Relaxed point defects in CdGeP2 (I-42d)

Each is one defect in a periodic cell, named by the atoms that it adds and removes. Nearby atoms may have rearranged, and its site needn't be the most stable one. Unless it was free, the lattice is the bulk crystal's, which may come from another functional.

One P vacancy (Cd12Ge12P23, charge +3), relaxed in r2SCAN:
47
Lattice="2.8807 -8.6422 -5.4123 2.8807 8.6422 -5.4123 8.6422 -2.8807 5.4123" pbc="T T T"
Cd 5.783 -2.939 -8.192
Cd 5.485 3.086 -7.876
Ge 8.851 -0.401 -7.758
P 4.209 -4.477 -6.779
P 4.364 1.163 -6.791
P 7.143 -1.372 -6.684
Ge 5.966 -5.384 -5.752
Cd 2.905 2.833 -5.458
Ge 5.787 0.007 -5.354
Cd 8.65 2.881 -5.395
Ge 5.745 5.74 -5.409
Cd 8.738 -2.976 -5.336
Ge 11.558 0.008 -5.35
P 4.492 -1.407 -4.055
P 7.069 1.427 -4.054
P 4.526 4.275 -4.093
P 6.972 -4.359 -4.005
P 12.751 -4.382 -4.016
P 10.305 -1.438 -4.035
Ge 5.823 2.884 -2.756
Cd 8.665 -5.835 -2.726
Ge 11.508 -2.915 -2.709
Ge 5.725 -2.836 -2.725
Cd 2.851 0.031 -2.729
Cd 8.672 -0.011 -2.676
P 10.097 -9.829 -1.35
P 10.019 -4.122 -1.394
P 7.17 -1.613 -1.369
P 10.125 1.633 -1.36
P 4.314 1.676 -1.415
P 7.242 4.123 -1.383
P 7.205 -7.426 -1.316
P 4.344 -4.126 -1.349
P 1.466 -1.6 -1.34
Cd 11.257 5.585 -0.199
Cd 11.493 -5.644 -0.005
Ge 8.605 -2.868 -0.033
Cd 5.771 0.06 -0.04
Ge 8.658 2.848 -0.032
P 9.894 -7.11 1.328
P 7.368 -4.289 1.339
P 9.898 -1.453 1.3
P 4.098 -1.375 1.302
P 7.393 1.432 1.315
Ge 8.646 -0.03 2.614
Ge 8.626 -5.707 2.703
Cd 5.774 -2.826 2.687

One P vacancy (Cd12Ge12P23, charge -3), relaxed in r2SCAN:
47
Lattice="2.8807 -8.6422 -5.4123 2.8807 8.6422 -5.4123 8.6422 -2.8807 5.4123" pbc="T T T"
Cd 5.764 -2.812 -8.164
P 4.335 -4.463 -6.854
P 7.234 -1.289 -6.734
P 4.328 1.194 -6.731
Ge 5.509 -5.979 -5.373
Cd 8.635 -2.931 -5.38
Ge 5.765 -0.084 -5.405
Cd 2.902 2.882 -5.425
Cd 3.129 -8.171 -5.015
P 12.813 -4.235 -4.164
P 6.927 -4.402 -4.132
P 10.308 -1.46 -4.051
P 7.043 1.422 -4.123
P 4.533 4.326 -4.09
P 4.485 -1.47 -4.021
Cd 3.03 -6.176 -2.992
Ge 5.538 -8.414 -2.793
Ge 5.781 2.85 -2.762
Cd 8.547 -5.788 -2.701
Ge 5.769 -2.966 -2.745
Ge 11.537 -2.929 -2.706
Cd 2.882 0.023 -2.651
Cd 8.657 -0.004 -2.729
P 4.296 -4.272 -1.485
P 10.064 -4.163 -1.353
P 7.185 -1.661 -1.373
P 4.324 1.712 -1.376
P 10.084 1.667 -1.358
P 7.22 4.138 -1.403
P 10.148 -9.876 -1.332
P 7.249 -7.511 -1.326
P 1.4 -1.517 -1.186
Cd 5.848 -5.789 -0.064
Ge 2.913 -2.918 -0.061
Cd 5.679 -0.018 -0.056
Cd 11.515 -5.825 0.01
Ge 8.645 -2.87 -0.008
Ge 8.635 2.911 -0.003
Ge 8.731 -8.598 0.066
P 4.011 -1.394 1.317
P 9.883 -1.41 1.349
P 7.333 1.449 1.294
P 7.376 -4.279 1.357
P 9.971 -7.209 1.535
Cd 5.722 -2.758 2.694
Ge 8.608 0.07 2.679
Ge 8.673 -5.669 2.765

One P vacancy (Cd12Ge12P23, charge +1), relaxed in r2SCAN:
47
Lattice="2.8807 -8.6422 -5.4123 2.8807 8.6422 -5.4123 8.6422 -2.8807 5.4123" pbc="T T T"
Cd 5.819 -2.925 -8.052
Cd 5.566 3.036 -7.973
P 7.217 -1.205 -6.793
P 4.338 1.214 -6.787
P 4.34 -4.571 -6.739
Cd 2.92 -2.869 -5.474
Cd 8.672 -2.89 -5.457
Ge 5.782 -0.009 -5.41
Cd 2.895 2.865 -5.408
Cd 8.665 2.861 -5.39
Ge 5.786 5.749 -5.396
Ge 5.697 -5.883 -5.307
P 6.975 -4.324 -4.116
P 4.507 -1.432 -4.076
P 10.283 -1.43 -4.091
P 4.526 4.302 -4.055
P 12.773 -4.389 -3.98
P 7.011 1.437 -4.048
Ge 5.698 -8.543 -2.81
Cd 8.623 -5.735 -2.734
Ge 5.778 -2.872 -2.747
Ge 11.512 -2.884 -2.727
Cd 2.919 0.035 -2.713
Cd 8.658 0.002 -2.713
Ge 5.762 2.866 -2.687
P 7.182 -7.383 -1.395
P 4.361 -4.14 -1.366
P 10.081 -4.124 -1.376
P 7.216 -1.637 -1.374
P 10.112 1.63 -1.358
P 7.231 4.118 -1.361
P 10.108 -9.857 -1.338
P 1.492 -1.617 -1.345
P 4.312 1.632 -1.309
Cd 11.342 5.603 -0.125
Ge 8.634 -8.622 -0.022
Ge 8.649 -2.875 -0.018
Cd 5.769 -0.024 -0.022
Ge 8.652 2.847 0.001
P 9.883 -7.138 1.295
P 7.386 -4.291 1.349
P 9.903 -1.446 1.347
P 7.383 1.429 1.349
P 4.111 -1.409 1.359
Ge 8.641 -5.72 2.707
Cd 5.764 -2.845 2.702
Ge 8.669 0.005 2.685

One P vacancy (Cd12Ge12P23, charge -1), loosely relaxed in r2SCAN:
47
Lattice="2.8807 -8.6422 -5.4123 2.8807 8.6422 -5.4123 8.6422 -2.8807 5.4123" pbc="T T T"
Ge 8.351 0.141 -8.19
Cd 5.829 -2.817 -8.124
Cd 5.643 2.954 -7.972
P 4.345 -4.447 -6.878
P 4.359 1.168 -6.754
P 7.271 -1.327 -6.66
Cd 2.992 -8.533 -5.423
Ge 5.416 -5.983 -5.404
Ge 5.804 -0.093 -5.387
Ge 11.506 0.003 -5.417
Cd 2.929 2.868 -5.401
Cd 8.622 -3.031 -5.336
P 6.853 -4.459 -4.128
P 12.837 -4.265 -4.096
P 10.27 -1.466 -4.065
P 7.022 1.429 -4.07
P 4.551 4.33 -4.068
P 4.486 -1.463 -4.043
Ge 5.78 -2.933 -2.756
Cd 8.563 -5.765 -2.744
Ge 11.531 -2.896 -2.733
Cd 8.649 -0.003 -2.707
Cd 2.931 0.058 -2.707
Ge 5.767 2.863 -2.7
P 7.196 -7.485 -1.424
P 10.06 -4.135 -1.396
P 7.18 -1.644 -1.363
P 10.134 1.638 -1.366
P 7.252 4.13 -1.375
P 10.146 -9.831 -1.336
P 4.381 -4.161 -1.337
P 1.521 -1.606 -1.318
P 4.286 1.7 -1.326
Cd 11.55 -5.766 -0.077
Cd 5.859 -5.839 -0.013
Ge 2.957 -2.872 0.036
Ge 8.651 -2.865 -0.022
Cd 5.685 -0.004 -0.029
Ge 8.69 2.896 -0.022
P 9.915 -7.184 1.332
P 9.889 -1.419 1.347
P 7.372 1.472 1.282
P 7.402 -4.296 1.36
P 4.072 -1.37 1.43
Ge 8.684 -5.713 2.718
Cd 5.774 -2.811 2.713
Ge 8.641 0.092 2.656

One P vacancy (Cd12Ge12P23, charge +2, atomic moments summing to 0.5 μB), relaxed in r2SCAN:
47
Lattice="2.8807 -8.6422 -5.4123 2.8807 8.6422 -5.4123 8.6422 -2.8807 5.4123" pbc="T T T"
Cd 5.817 -2.911 -8.141
Ge 8.695 -0.152 -7.973
Cd 5.538 3.052 -7.924
P 4.277 -4.489 -6.809
P 4.352 1.185 -6.786
P 7.184 -1.316 -6.704
Ge 5.795 -5.643 -5.539
Cd 8.729 -2.935 -5.388
Ge 5.779 -0.009 -5.376
Cd 2.898 2.847 -5.432
Cd 8.662 2.869 -5.388
Ge 5.773 5.748 -5.406
P 6.979 -4.334 -4.072
P 4.492 -1.428 -4.065
P 10.293 -1.427 -4.053
P 7.034 1.433 -4.05
P 4.527 4.292 -4.082
P 12.756 -4.38 -4.001
Cd 8.633 -5.776 -2.73
Ge 5.755 -2.855 -2.739
Ge 11.508 -2.898 -2.714
Cd 2.885 0.035 -2.727
Cd 8.659 0.002 -2.691
Ge 5.788 2.882 -2.724
P 4.36 -4.134 -1.357
P 10.05 -4.123 -1.381
P 7.192 -1.626 -1.372
P 10.12 1.631 -1.358
P 4.313 1.653 -1.369
P 7.237 4.119 -1.373
P 10.102 -9.844 -1.342
P 7.202 -7.402 -1.346
P 1.483 -1.607 -1.344
Cd 11.303 5.592 -0.163
Ge 8.659 -8.632 0.027
Cd 11.527 -5.708 -0.04
Ge 8.626 -2.87 -0.024
Cd 5.764 0.018 -0.036
Ge 8.654 2.845 -0.015
P 9.895 -7.128 1.318
P 7.378 -4.291 1.347
P 4.123 -1.405 1.333
P 9.894 -1.447 1.326
P 7.377 1.436 1.329
Ge 8.647 -0.006 2.647
Ge 8.637 -5.714 2.707
Cd 5.773 -2.842 2.702

One P vacancy (Cd12Ge12P23, charge -2, atomic moments summing to 0.5 μB), loosely relaxed in r2SCAN:
47
Lattice="2.8807 -8.6422 -5.4123 2.8807 8.6422 -5.4123 8.6422 -2.8807 5.4123" pbc="T T T"
Cd 5.75 -2.771 -8.241
Ge 8.362 0.078 -8.198
Cd 5.711 2.78 -8.134
P 4.333 -4.426 -6.93
P 4.315 1.163 -6.751
P 7.212 -1.359 -6.694
Ge 5.473 -5.917 -5.473
Cd 8.637 -2.996 -5.361
Ge 5.768 -0.094 -5.404
Cd 2.896 2.866 -5.412
Cd 3.417 -8.055 -4.954
P 12.849 -4.165 -4.233
P 6.881 -4.443 -4.136
P 10.274 -1.458 -4.061
P 7.021 1.417 -4.108
P 4.531 4.318 -4.087
P 4.469 -1.473 -4.036
Ge 5.767 -2.952 -2.761
Ge 11.527 -2.934 -2.759
Cd 8.548 -5.805 -2.739
Cd 2.867 0.001 -2.672
Cd 8.637 -0.008 -2.719
Ge 5.766 2.852 -2.74
P 7.193 -7.526 -1.413
P 4.34 -4.214 -1.4
P 10.049 -4.164 -1.4
P 7.166 -1.657 -1.369
P 10.104 1.64 -1.37
P 4.291 1.688 -1.376
P 7.231 4.113 -1.389
P 10.221 -9.894 -1.249
P 1.43 -1.525 -1.169
Cd 11.534 -5.792 -0.061
Ge 8.67 -8.637 0.007
Cd 5.861 -5.833 -0.039
Ge 2.928 -2.899 -0.007
Ge 8.643 -2.88 -0.026
Cd 5.663 -0.016 -0.031
Ge 8.677 2.902 -0.008
P 9.876 -1.43 1.344
P 7.353 1.447 1.282
P 9.921 -7.167 1.404
P 7.395 -4.304 1.357
P 4.07 -1.428 1.408
Ge 8.599 0.055 2.671
Ge 8.688 -5.673 2.781
Cd 5.81 -2.808 2.769

One P vacancy (Cd12Ge12P23, charge -4, atomic moments summing to 0.5 μB), relaxed in r2SCAN:
47
Lattice="2.8807 -8.6422 -5.4123 2.8807 8.6422 -5.4123 8.6422 -2.8807 5.4123" pbc="T T T"
Cd 5.751 -2.853 -8.148
P 4.31 -4.468 -6.814
P 7.22 -1.289 -6.77
P 4.379 1.223 -6.808
Cd 2.937 2.874 -5.456
Cd 8.64 -2.917 -5.405
Ge 5.768 -0.075 -5.434
Ge 5.386 -5.945 -5.205
Cd 3.227 -8.24 -4.97
P 12.807 -4.262 -4.159
P 6.934 -4.36 -4.129
P 10.312 -1.457 -4.078
P 7.052 1.423 -4.141
P 4.54 4.313 -4.079
P 4.481 -1.443 -4.02
Cd 3.132 -6.051 -3.062
Ge 5.418 -8.438 -2.955
Cd 8.523 -5.793 -2.695
Ge 5.777 -2.937 -2.731
Ge 11.542 -2.92 -2.728
Cd 8.665 -0.001 -2.743
Ge 5.768 2.814 -2.734
Cd 2.901 0.049 -2.609
P 4.314 -4.241 -1.451
P 7.186 -7.574 -1.431
P 10.059 -4.143 -1.36
P 7.183 -1.628 -1.355
P 10.086 1.663 -1.354
P 7.226 4.117 -1.402
P 10.204 -9.93 -1.297
P 4.263 1.773 -1.295
P 1.408 -1.508 -1.173
Cd 5.883 -5.825 -0.106
Ge 8.717 -8.594 -0.002
Cd 11.489 -5.809 0.026
Ge 2.926 -2.902 -0.028
Ge 8.642 -2.86 -0.002
Cd 5.628 -0.001 -0.043
Ge 8.624 2.885 0.013
P 7.381 -4.3 1.341
P 9.907 -1.408 1.343
P 7.326 1.426 1.318
P 4.039 -1.43 1.377
P 9.928 -7.208 1.51
Cd 5.767 -2.789 2.722
Ge 8.618 0.045 2.698
Ge 8.691 -5.676 2.763

One Cd vacancy (Cd11Ge12P24, charge -2), relaxed in r2SCAN:
47
Lattice="2.8807 -8.6422 -5.4123 2.8807 8.6422 -5.4123 8.6422 -2.8807 5.4123" pbc="T T T"
Cd 5.704 -2.778 -8.248
P 4.355 -4.484 -6.818
P 7.192 -1.235 -6.797
P 4.309 1.239 -6.795
Cd 8.652 -2.872 -5.452
Ge 5.722 -5.778 -5.407
Cd 2.891 -2.905 -5.406
Ge 5.739 -0.005 -5.43
Cd 2.882 2.868 -5.406
P 4.425 -7.373 -4.3
P 12.856 -4.151 -4.267
P 7.007 -4.314 -4.082
P 10.259 -1.429 -4.063
P 7.003 1.438 -4.071
P 4.52 4.323 -4.061
P 4.481 -1.421 -4.024
Ge 5.73 -8.599 -2.787
Cd 2.943 -5.878 -2.842
Ge 11.544 -2.925 -2.779
Cd 8.635 -5.756 -2.708
Ge 5.755 -2.894 -2.718
Cd 8.634 0.002 -2.701
Ge 5.759 2.876 -2.709
Cd 2.773 -0.058 -2.581
P 7.195 -7.408 -1.371
P 4.309 -4.171 -1.398
P 10.094 -4.127 -1.356
P 4.311 1.638 -1.351
P 7.228 4.107 -1.357
P 7.195 -1.65 -1.34
P 10.074 1.632 -1.348
P 10.255 -9.956 -1.139
P 1.302 -1.568 -1.129
Ge 8.668 -8.667 -0.036
Cd 5.786 -5.753 0.005
Ge 2.878 -2.879 -0.031
Ge 8.652 -2.891 0.019
Cd 5.738 -0.008 0.027
Ge 8.678 2.903 0.045
P 9.886 -7.21 1.369
P 7.408 -4.329 1.39
P 4.155 -1.488 1.406
P 9.886 -1.436 1.383
P 7.395 1.436 1.362
Ge 8.703 -5.746 2.772
Cd 5.877 -2.817 2.835
Ge 8.597 -0.019 2.763

One Cd vacancy (Cd11Ge12P24, charge -1, atomic moments summing to 0.5 μB), loosely relaxed in r2SCAN:
47
Lattice="2.8807 -8.6422 -5.4123 2.8807 8.6422 -5.4123 8.6422 -2.8807 5.4123" pbc="T T T"
Cd 5.728 -2.773 -8.243
P 4.364 -4.466 -6.815
P 7.184 -1.232 -6.782
P 4.313 1.242 -6.787
Ge 5.741 -5.774 -5.409
Cd 2.893 -2.902 -5.402
Cd 8.647 -2.882 -5.45
Ge 5.729 -0.003 -5.41
Ge 11.524 -0.003 -5.403
Cd 2.887 2.874 -5.41
P 4.431 -7.358 -4.308
P 12.864 -4.131 -4.274
P 7.005 -4.312 -4.075
P 10.25 -1.438 -4.057
P 7.006 1.435 -4.07
P 4.52 4.321 -4.059
P 4.475 -1.426 -4.017
Ge 5.72 -8.608 -2.767
Cd 2.941 -5.878 -2.824
Ge 11.546 -2.919 -2.761
Cd 8.644 -5.749 -2.712
Ge 5.75 -2.893 -2.711
Cd 8.621 -0.001 -2.694
Ge 5.757 2.865 -2.708
Cd 2.775 -0.06 -2.585
P 7.204 -7.401 -1.382
P 4.311 -4.174 -1.393
P 10.099 -4.134 -1.356
P 4.313 1.629 -1.355
P 10.08 1.624 -1.356
P 7.215 4.098 -1.351
P 7.194 -1.653 -1.339
P 10.157 -9.936 -1.219
P 1.306 -1.564 -1.13
Cd 5.782 -5.755 0.01
Ge 2.877 -2.888 -0.022
Ge 8.657 -2.888 0.012
Cd 5.751 0 0.02
Ge 8.696 2.899 0.041
P 9.9 -7.209 1.38
P 7.425 -4.338 1.378
P 4.15 -1.467 1.39
P 9.9 -1.442 1.376
P 7.4 1.439 1.368
Ge 8.708 -5.746 2.777
Cd 5.84 -2.875 2.78
Ge 8.64 -0.018 2.76

One Ge vacancy (Cd12Ge11P24, charge -4), relaxed in r2SCAN:
47
Lattice="2.8807 -8.6422 -5.4123 2.8807 8.6422 -5.4123 8.6422 -2.8807 5.4123" pbc="T T T"
Cd 5.784 -0.018 -10.763
Ge 8.659 -0.135 -8.104
Cd 5.871 -2.713 -8.006
Cd 5.651 2.721 -7.98
P 4.34 -4.481 -6.774
P 7.134 -0.984 -6.668
P 4.357 1.046 -6.601
Cd 8.484 -2.769 -5.53
Cd 2.963 2.831 -5.51
Ge 5.755 -5.792 -5.427
Ge 11.488 0.004 -5.416
Ge 5.774 5.712 -5.43
Cd 2.963 -2.814 -5.276
Cd 8.568 2.736 -5.257
P 4.738 -1.408 -4.188
P 6.758 1.36 -4.181
P 6.978 -4.33 -4.066
P 10.185 -1.418 -4.108
P 4.552 -7.221 -4.017
P 12.725 -4.274 -3.99
P 4.494 4.354 -4.023
Cd 3.039 -0.098 -2.855
Cd 8.501 0.121 -2.845
Ge 5.867 2.883 -2.757
Cd 8.641 -5.738 -2.716
Ge 5.621 -2.915 -2.741
Ge 11.505 -2.715 -2.652
Ge 11.537 2.863 -2.689
Cd 8.646 5.748 -2.711
P 7.209 -7.389 -1.384
P 10.103 -4.134 -1.357
P 7.207 -1.69 -1.429
P 1.476 -1.614 -1.366
P 4.331 1.663 -1.407
P 10.096 -9.891 -1.34
P 4.315 -4.247 -1.306
P 10.059 1.629 -1.348
P 7.179 4.195 -1.286
Cd 5.813 0.011 -0.111
Ge 8.637 -2.889 -0.035
Ge 8.661 2.939 0.004
P 7.409 -4.352 1.345
P 4.204 -1.452 1.259
P 9.904 -1.456 1.346
P 7.416 1.444 1.339
P 9.901 -7.224 1.363
Ge 8.678 -0.007 2.704

One Ge vacancy (Cd12Ge11P24, charge -3, atomic moments summing to 0.5 μB), relaxed in r2SCAN:
47
Lattice="2.8807 -8.6422 -5.4123 2.8807 8.6422 -5.4123 8.6422 -2.8807 5.4123" pbc="T T T"
Cd 5.786 -0.01 -10.793
Cd 5.828 -2.772 -8.051
Ge 8.63 -0.083 -8.122
Cd 5.698 2.776 -8.03
P 4.326 -4.481 -6.765
P 7.066 -1.007 -6.722
P 4.432 1.059 -6.668
Cd 8.479 -2.753 -5.457
Ge 5.768 -5.775 -5.442
Ge 11.5 0.002 -5.426
Cd 2.975 2.816 -5.433
Ge 5.769 5.721 -5.429
Cd 2.96 -2.821 -5.258
Cd 8.568 2.743 -5.251
P 4.727 -1.396 -4.188
P 6.762 1.37 -4.173
P 4.544 -7.198 -4.052
P 6.973 -4.32 -4.054
P 10.215 -1.4 -4.075
P 12.744 -4.299 -4.036
P 4.515 4.342 -4.02
Cd 3.035 -0.105 -2.835
Cd 8.494 0.122 -2.825
Cd 8.64 -5.74 -2.712
Ge 5.623 -2.896 -2.733
Ge 11.535 -2.79 -2.678
Ge 5.871 2.88 -2.736
Ge 11.531 2.862 -2.686
P 10.097 -9.891 -1.356
P 7.197 -7.386 -1.375
P 10.11 -4.142 -1.352
P 7.202 -1.685 -1.416
P 1.471 -1.62 -1.366
P 4.335 1.659 -1.4
P 4.327 -4.225 -1.295
P 10.071 1.605 -1.342
P 7.175 4.214 -1.285
Cd 5.798 0.003 -0.087
Ge 8.64 -2.891 -0.033
Ge 8.645 2.916 -0.006
P 7.408 -4.353 1.343
P 4.173 -1.447 1.287
P 7.407 1.439 1.343
P 9.891 -7.221 1.363
P 9.907 -1.473 1.357
Cd 5.769 -2.892 2.692
Ge 8.679 -0.003 2.7

One interstitial P atom (Cd12Ge12P25, charge +1), loosely relaxed in r2SCAN:
49
Lattice="2.8807 -8.6422 -5.4123 2.8807 8.6422 -5.4123 8.6422 -2.8807 5.4123" pbc="T T T"
Cd 5.749 2.865 -8.139
Cd 6.843 -2.806 -8.01
P 3.917 -4.547 -6.755
P 4.296 1.293 -6.717
P 7.492 -0.992 -6.608
Ge 5.701 -5.7 -5.546
Cd 8.746 -2.926 -5.38
Ge 5.742 0.023 -5.431
Ge 11.505 -0.034 -5.417
Cd 2.863 8.444 -5.271
P 4.774 4.19 -4.266
P 6.996 -4.309 -4.183
P 4.492 -7.175 -4.146
P 4.502 -1.435 -4.112
P 7.091 1.357 -4.091
P 10.296 -1.476 -4.026
P 12.613 -4.498 -3.891
P 1.731 5.043 -3.161
Ge 5.866 -8.511 -2.799
Cd 8.654 -5.701 -2.794
Ge 5.784 -2.883 -2.813
Cd 2.809 -0.036 -2.751
Ge 5.848 2.789 -2.797
Cd 8.554 5.715 -2.76
Cd 8.663 -0.062 -2.693
Ge 11.47 2.859 -2.724
Ge 11.486 -2.856 -2.591
P 4.397 -4.15 -1.471
P 4.236 1.684 -1.501
P 7.312 -7.346 -1.405
P 1.428 -1.686 -1.364
P 7.141 -1.628 -1.389
P 10.041 1.626 -1.371
P 7.16 4.072 -1.403
P 9.98 -4.084 -1.347
P 9.973 -10.102 -1.246
Cd 5.776 -5.797 -0.056
Ge 3.011 -2.886 -0.138
Cd 5.66 0.042 -0.135
Ge 8.537 -2.866 -0.001
Ge 8.525 2.798 -0.039
Cd 11.358 -5.644 0.095
Cd 11.425 0.07 0.086
P 7.337 -4.342 1.342
P 4.152 -1.415 1.29
P 7.269 1.363 1.32
P 9.849 -7.23 1.373
P 9.799 -1.46 1.357
Ge 8.388 -0.194 2.711

One interstitial P atom (Cd12Ge12P25, charge +3), loosely relaxed in r2SCAN:
49
Lattice="2.8807 -8.6422 -5.4123 2.8807 8.6422 -5.4123 8.6422 -2.8807 5.4123" pbc="T T T"
Cd 5.768 -0.025 -10.785
Cd 5.773 -2.948 -8.15
Cd 5.727 2.909 -8.099
P 4.268 -4.48 -6.781
P 7.162 -1.263 -6.842
P 4.328 1.227 -6.783
Ge 5.771 -0.018 -5.468
Ge 5.597 -5.75 -5.395
P 8.631 -5.731 -5.393
Cd 8.659 -2.684 -5.431
Ge 11.519 -0.001 -5.361
Cd 2.901 -2.881 -5.34
P 7.08 1.388 -4.153
P 4.493 4.323 -4.17
P 7.091 -4.423 -4.117
P 4.575 -1.435 -4.054
P 4.459 -7.204 -4.026
P 12.794 -4.326 -4.023
P 10.292 -1.44 -4.008
Ge 5.787 2.856 -2.98
Cd 2.845 -0.087 -2.779
Ge 5.743 -8.629 -2.716
Ge 11.521 -2.906 -2.688
Ge 5.796 -2.835 -2.682
Cd 8.66 0.013 -2.695
Cd 8.637 -5.755 -2.378
P 4.348 -4.113 -1.391
P 7.26 -1.635 -1.351
P 10.117 1.619 -1.369
P 4.375 1.764 -1.365
P 7.165 4 -1.369
P 10.076 -9.892 -1.276
P 7.161 -7.447 -1.289
P 10.115 -4.094 -1.251
P 1.432 -1.615 -1.349
Ge 2.889 -2.873 -0.063
Cd 11.522 -0.048 -0.054
Cd 5.776 -5.708 -0.023
Cd 5.737 -0.166 0.014
Ge 8.775 2.847 0.028
Ge 8.652 -2.864 0.067
P 7.291 1.532 1.324
P 9.881 -7.184 1.373
P 7.371 -4.317 1.381
P 4.078 -1.469 1.38
P 9.899 -1.386 1.393
Ge 8.648 -5.745 2.705
Cd 5.816 -2.768 2.662
Ge 8.604 -0.038 2.759

One interstitial P atom (Cd12Ge12P25, charge -1), loosely relaxed in r2SCAN:
49
Lattice="2.8807 -8.6422 -5.4123 2.8807 8.6422 -5.4123 8.6422 -2.8807 5.4123" pbc="T T T"
Cd 5.708 -2.783 -8.155
P 4.395 -4.547 -6.833
P 7.216 -1.248 -6.763
P 4.379 1.368 -6.661
Cd 3.035 -2.769 -5.626
Ge 5.761 -5.779 -5.405
Cd 8.665 -2.902 -5.449
Ge 5.805 0.02 -5.428
Cd 8.612 2.893 -5.411
Ge 5.759 5.73 -5.411
Cd 2.984 2.705 -5.042
P 4.488 -7.246 -4.091
P 6.995 -4.291 -4.064
P 4.519 -1.39 -4.08
P 10.231 -1.382 -4.119
P 7.023 1.464 -4.037
P 4.602 4.343 -3.922
P 12.601 -4.089 -3.824
Cd 2.862 -5.729 -2.781
Ge 5.763 -8.659 -2.73
Ge 5.742 -2.847 -2.722
Cd 2.874 -0.032 -2.651
Cd 8.592 0.009 -2.739
Cd 8.663 5.693 -2.691
Cd 8.535 -5.66 -2.556
Ge 11.444 -2.621 -2.574
Ge 5.833 2.874 -2.639
P 10.614 1.164 -1.785
P 10.074 -9.934 -1.353
P 4.315 -4.125 -1.385
P 1.437 -1.692 -1.384
P 7.149 -7.412 -1.332
P 10.053 -3.997 -1.311
P 7.175 -1.596 -1.346
P 4.335 1.628 -1.333
P 7.262 4.08 -1.272
Ge 8.656 -8.644 -0.051
Ge 8.563 -2.859 0.038
Cd 5.745 0.007 0.05
P 10.524 2.24 0.024
Cd 11.451 5.65 0.007
Ge 8.463 3.002 0.383
P 10.103 -7.18 1.044
P 7.402 -4.374 1.336
P 4.143 -1.483 1.374
P 9.794 -1.491 1.448
P 7.213 1.456 1.556
Ge 8.836 -5.868 2.46
Ge 8.597 0.014 2.743

One interstitial P atom (Cd12Ge12P25, charge -3), loosely relaxed in r2SCAN:
49
Lattice="2.8807 -8.6422 -5.4123 2.8807 8.6422 -5.4123 8.6422 -2.8807 5.4123" pbc="T T T"
Cd 5.676 -0.133 -10.659
Cd 5.595 -2.573 -8.205
Ge 8.645 -0.016 -8.098
P 4.446 -4.574 -6.91
P 7.208 -1.221 -6.7
P 4.323 1.441 -6.62
Cd 3.1 -2.749 -5.746
Ge 5.772 -5.774 -5.412
Cd 8.729 -2.867 -5.404
Ge 5.778 0.088 -5.413
Cd 8.642 2.874 -5.383
Ge 5.738 5.724 -5.381
Cd 2.905 2.807 -4.97
P 4.514 -7.228 -4.051
P 6.992 -4.273 -4.07
P 4.511 -1.385 -4.088
P 12.424 -4.178 -4.041
P 10.184 -1.265 -4.038
P 6.967 1.54 -4.026
P 4.519 4.427 -3.879
Cd 2.842 -5.708 -2.755
Ge 5.725 -2.858 -2.717
Ge 11.534 -2.614 -2.675
Cd 8.615 -5.607 -2.597
Cd 2.948 0.045 -2.64
Cd 8.561 0.198 -2.593
Ge 5.833 3.02 -2.603
Cd 8.665 5.608 -2.565
P 10.891 1.215 -1.843
P 7.192 -7.373 -1.355
P 7.158 -1.622 -1.356
P 10.079 -9.968 -1.261
P 4.312 -4.134 -1.344
P 10.095 -3.941 -1.346
P 1.511 -1.592 -1.346
P 4.399 1.654 -1.292
P 7.303 4.001 -1.108
Ge 8.226 1.892 -0.448
Ge 8.65 -8.62 -0.02
Ge 8.566 -2.869 0.021
P 10.406 2.317 -0.045
Cd 5.69 -0.099 0.142
P 10.181 -7.146 0.98
P 7.436 -4.369 1.367
P 4.121 -1.559 1.47
P 9.772 -1.508 1.471
P 7.182 1.367 1.594
Ge 9.002 -5.776 2.445
Ge 8.543 -0.032 2.785

One interstitial P atom (Cd12Ge12P25, charge +2, atomic moments summing to 0.5 μB), loosely relaxed in r2SCAN:
49
Lattice="2.8807 -8.6422 -5.4123 2.8807 8.6422 -5.4123 8.6422 -2.8807 5.4123" pbc="T T T"
Cd 6.896 -2.766 -8.072
P 4.007 -4.512 -6.797
P 4.312 1.272 -6.745
P 7.45 -0.985 -6.589
Ge 5.74 -5.707 -5.524
Ge 5.713 0.028 -5.392
Ge 11.511 -0.017 -5.414
Cd 8.719 -2.909 -5.338
Cd 2.881 8.497 -5.314
P 4.718 4.12 -4.266
P 4.485 -7.153 -4.139
P 6.985 -4.304 -4.141
P 4.481 -1.445 -4.093
P 7.065 1.388 -4.077
P 10.314 -1.475 -4.03
P 12.642 -4.477 -3.934
Ge 5.846 -8.494 -2.777
Cd 8.651 -5.712 -2.785
Ge 5.755 -2.882 -2.776
Cd 2.865 -5.762 -2.726
Cd 8.65 -0.069 -2.706
Cd 2.808 -0.041 -2.737
Ge 5.835 2.782 -2.729
Ge 11.482 2.863 -2.742
Cd 8.584 5.733 -2.741
Ge 11.485 -2.871 -2.596
P 4.245 1.647 -1.457
P 7.299 -7.341 -1.389
P 4.369 -4.158 -1.428
P 9.985 -4.098 -1.351
P 1.414 -1.685 -1.361
P 7.142 -1.63 -1.385
P 10.051 1.618 -1.399
P 7.158 4.107 -1.377
P 10.005 -10.039 -1.261
Ge 2.965 -2.886 -0.112
Cd 5.654 -0.008 -0.094
Ge 8.535 2.789 -0.067
Cd 5.777 -5.79 -0.038
Ge 8.539 -2.879 -0.009
Cd 11.401 -0.014 0.007
Cd 11.382 -5.661 0.064
P 7.337 -4.338 1.346
P 4.11 -1.434 1.337
P 7.27 1.371 1.31
P 9.865 -7.222 1.36
P 9.809 -1.48 1.351
P 10.382 2.127 2.117
Ge 8.426 -0.165 2.677
